Relaxed structures from a DFT study of the aqueous cleavage of the Si-O bond of Si(CH3)3-OSi(OH)3 (a cluster model of a silylated oxide or low-k film) by H2O2 (keeping its O-O bond); 3 further explicit waters

They can include metastable forms and fragments. Learned potentials proposed many of the starting structures.

The reactants' complex (3 C, 20 H, 9 O and 2 Si atoms, singlet), relaxed in B3LYP-D4 in a continuum of water:
34
pbc="F F F"
C 2.901 -1.328 0.926
Si 1.312 -1.921 0.162
C 1.438 -2.017 -1.694
C 0.765 -3.54 0.902
O 0.141 -0.758 0.536
Si -1.33 -0.319 -0.004
O -2.15 0.533 1.115
O -2.124 -1.718 -0.317
O -1.091 0.597 -1.346
O 0.912 2.458 -1.156
O 0.549 3.18 0.037
O -2.155 3.174 0.49
O -3.012 2.331 -1.983
O 1.196 1.456 1.957
H 3.707 -2.053 0.723
H 2.806 -1.225 2.019
H 3.206 -0.354 0.512
H 1.714 -1.039 -2.12
H 2.208 -2.749 -1.99
H 0.482 -2.331 -2.144
H 0.632 -3.449 1.992
H -0.189 -3.874 0.465
H 1.521 -4.321 0.714
H -2.192 1.517 1.004
H -3.054 -1.678 -0.588
H -2.42 3.89 1.088
H 0.184 1.789 -1.251
H 0.863 2.576 0.775
H -1.849 1.165 -1.667
H -1.188 3.297 0.319
H -2.896 2.782 -1.115
H -3.916 1.98 -1.971
H 0.876 0.623 1.549
H 2.151 1.327 2.065

The products' complex (3 C, 20 H, 9 O and 2 Si atoms, singlet), relaxed in B3LYP-D4 in a continuum of water:
34
pbc="F F F"
C 2.426 -1.744 -2.428
Si 0.911 -0.77 -1.971
C 0.77 0.843 -2.885
C -0.633 -1.8 -2.069
O -2.167 0.975 0.018
Si -1.445 2.24 0.768
O 0.18 2.13 0.625
O -1.88 2.372 2.339
O -1.998 3.633 0.108
O 1.131 -1.275 0.608
O 1.097 -0.196 -0.356
O -1.415 -1.291 1.37
O -0.935 0.15 3.624
O 1.712 0.066 3.022
H 2.351 -2.087 -3.473
H 3.337 -1.13 -2.333
H 2.537 -2.634 -1.787
H 1.659 1.473 -2.728
H -0.12 1.405 -2.56
H 0.676 0.648 -3.967
H -1.52 -1.215 -1.778
H -0.568 -2.686 -1.418
H -0.777 -2.151 -3.104
H 0.546 1.282 0.27
H -1.579 1.631 2.921
H -1.775 3.821 -0.815
H 0.166 -1.358 0.871
H 0.053 0.145 3.52
H -1.985 0.084 0.399
H -1.925 -2.115 1.411
H -1.37 -0.933 2.291
H -1.117 -0.08 4.547
H 2.025 0.958 2.805
H 1.632 -0.39 2.154

An intermediate (3 C, 20 H, 9 O and 2 Si atoms, singlet), relaxed in B3LYP-D4 in a continuum of water:
34
pbc="F F F"
C 0.564 -1.621 -0.918
Si -0.702 -0.373 -0.252
C -0.708 0.459 1.448
C -2.145 0.04 -1.391
O 0.409 1.015 -0.889
Si 0.251 2.405 -1.656
O -0.875 3.404 -0.972
O 1.739 3.113 -1.663
O -0.189 2.3 -3.24
O -2.782 -1.72 1.21
O -1.55 -1.977 0.477
O 0.251 -2.642 2.241
O 2.314 -1.259 2.247
O 2.619 0.64 0.596
H 1.536 -1.518 -0.414
H 0.729 -1.394 -1.983
H 0.249 -2.671 -0.838
H -1.109 1.48 1.339
H 0.315 0.568 1.835
H -1.307 -0.063 2.206
H -1.834 -0.081 -2.443
H -3.022 -0.603 -1.226
H -2.47 1.086 -1.265
H -0.932 3.406 -0.005
H 1.821 3.984 -2.078
H 0.507 -3.559 2.058
H -3.458 -2.022 0.581
H -0.48 -2.417 1.568
H -1.068 1.944 -3.44
H 2.361 -0.851 3.13
H 1.398 -1.824 2.193
H 2.393 -0.491 1.54
H 1.827 0.812 0.009
H 3.348 0.43 -0.007
